Relaxed surfaces of TlSbF8 (Cmmm)

Miller indices refer to the conventional cell with roughly a = 6.1 Å, b = 7.8 Å, c = 6.2 Å. A slab's termination, or an adsorbate's site, needn't be the most stable one. Unless it was free, the lattice is the bulk crystal's, which may come from another functional.

A (010) slab (24 F, 3 Sb and 3 Tl atoms), relaxed in r2SCAN+rVV10:
30
Lattice="6.1005 0 0 0 6.2368 0 0 0 26.1019" pbc="T T F"
F 3.05 3.118 7.393
F 0 0 7.467
Sb 3.05 3.118 9.244
F 1.694 1.762 9.252
F 4.406 1.762 9.252
F 1.694 4.474 9.252
F 4.406 4.474 9.252
Tl 0 0 9.393
F 3.05 0 11.107
F 3.05 3.118 11.113
F 0 3.118 11.182
F 0 0 11.335
Tl 3.05 0 13.051
F 1.365 1.776 13.051
F 4.735 1.776 13.051
Sb 0 3.118 13.051
F 1.365 4.46 13.051
F 4.735 4.46 13.051
F 0 0 14.767
F 0 3.118 14.919
F 3.05 0 14.995
F 3.05 3.118 14.989
Tl 0 0 16.709
F 1.694 1.762 16.85
F 4.406 1.762 16.85
F 1.694 4.474 16.85
F 4.406 4.474 16.85
Sb 3.05 3.118 16.858
F 0 0 18.635
F 3.05 3.118 18.709

A (131) slab (40 F, 5 Sb and 5 Tl atoms), relaxed in r2SCAN+rVV10:
50
Lattice="7.9577 0 0 2.5497 8.3434 0 0 0 26.6873" pbc="T T F"
F 0.439 0.015 7.529
F 2.456 3.896 7.507
F 7.849 4.614 8.02
Sb 1.41 4.201 9.012
F 0.921 2.331 9.079
F 1.98 6.045 9.062
Tl 7.799 0.138 9.352
F 5.964 2.436 9.607
F 7.177 7.122 9.572
F 2.982 3.73 10.062
F 4.597 7.703 10.054
F 8.445 4.467 10.626
F 5.641 5.409 11.009
F 6.916 0.22 11.077
Sb 6.137 7.256 11.115
F 4.022 0.786 11.16
Tl 4.932 3.012 11.174
F 1.302 1.719 11.692
F 2.825 6.125 11.7
F 7.668 6.814 12.166
F 6.882 2.698 12.484
F 5.148 7.498 12.678
F 3.993 3.481 12.82
F 9.14 3.951 13.163
Sb 8.501 2.165 13.344
Tl 9.776 6.337 13.344
F 7.862 0.378 13.524
F 5.052 0.849 13.867
F 6.447 5.175 14.009
F 2.163 1.632 14.203
F 3.927 5.86 14.521
F 7.743 2.611 14.995
F 8.769 6.548 14.987
Tl 4.112 1.318 15.513
F 5.023 3.544 15.527
F 2.129 4.11 15.61
Sb 5.458 5.418 15.572
F 5.954 7.264 15.679
F 3.149 8.207 16.062
F 6.063 0.6 16.625
F 6.998 4.97 16.633
F 3.081 1.894 17.081
F 4.418 5.552 17.115
Tl 9.204 4.192 17.336
F 8.124 1.999 17.608
F 9.614 6.629 17.625
Sb 7.635 0.129 17.676
F 3.746 8.059 18.667
F 6.589 0.434 19.181
F 8.606 4.314 19.159

A (111) slab (24 F, 3 Sb and 3 Tl atoms), relaxed in r2SCAN+rVV10:
30
Lattice="4.9423 0 0 1.1774 7.8701 0 0 0 25.3802" pbc="T T F"
F 3.578 6.379 7.295
F 2.567 3.326 8.036
F 5.806 7.578 8.225
F 2.257 0.609 9.007
F 5.174 5.027 8.993
Sb 4.299 6.749 8.968
Tl 1.104 2.715 9.148
F 2.833 6.017 9.874
F 4.449 2.095 10.054
F 5.063 7.135 10.7
F 2.2 3.5 11.039
F 1.481 0.809 11.703
F 4.562 4.534 11.762
F 2.301 5.686 12.613
Tl 0 0 12.69
Sb 3.06 3.935 12.69
F 3.819 2.184 12.768
F 1.558 3.336 13.618
F 4.639 7.061 13.677
F 3.92 4.37 14.341
F 1.057 0.735 14.681
F 1.67 5.775 15.326
F 3.287 1.853 15.506
Tl 5.015 5.155 16.233
Sb 1.821 1.121 16.412
F 0.946 2.843 16.387
F 3.863 7.262 16.373
F 0.313 0.292 17.155
F 3.553 4.544 17.344
F 2.541 1.491 18.086

A (010) slab (40 F, 5 Sb and 5 Tl atoms), relaxed in r2SCAN+rVV10 with the first 14 atoms held:
50
Lattice="6.1005 0 0 0 6.2368 0 0 0 33.8795" pbc="T T F"
F 0 3.118 14.939
F 0 0 14.978
F 3.05 0 15.013
F 3.05 3.118 15.051
Tl 0 0 16.94
F 1.681 1.754 16.94
F 4.42 1.754 16.94
Sb 3.05 3.118 16.94
F 1.681 4.483 16.94
F 4.42 4.483 16.94
F 3.05 3.118 18.828
F 0 0 18.902
F 3.05 0 18.866
F 0 3.118 18.94
F 3.05 3.118 7.42
F 0 0 7.492
F 1.694 1.763 9.279
F 4.406 1.763 9.279
Sb 3.05 3.118 9.271
F 1.694 4.474 9.279
F 4.406 4.474 9.279
Tl 0 0 9.418
F 3.05 0 11.128
F 3.05 3.118 11.141
F 0 3.118 11.208
F 0 0 11.361
Tl 3.05 0 13.073
F 1.361 1.771 13.081
F 4.74 1.771 13.081
Sb 0 3.118 13.076
F 1.361 4.466 13.081
F 4.74 4.466 13.081
Tl 3.05 0 20.807
F 1.361 1.771 20.798
F 4.74 1.771 20.798
Sb 0 3.118 20.803
F 1.361 4.466 20.798
F 4.74 4.466 20.798
F 0 0 22.519
F 0 3.118 22.672
F 3.05 3.118 22.739
F 3.05 0 22.751
Tl 0 0 24.461
F 1.694 1.763 24.6
F 4.406 1.763 24.6
Sb 3.05 3.118 24.609
F 1.694 4.474 24.6
F 4.406 4.474 24.6
F 0 0 26.388
F 3.05 3.118 26.459
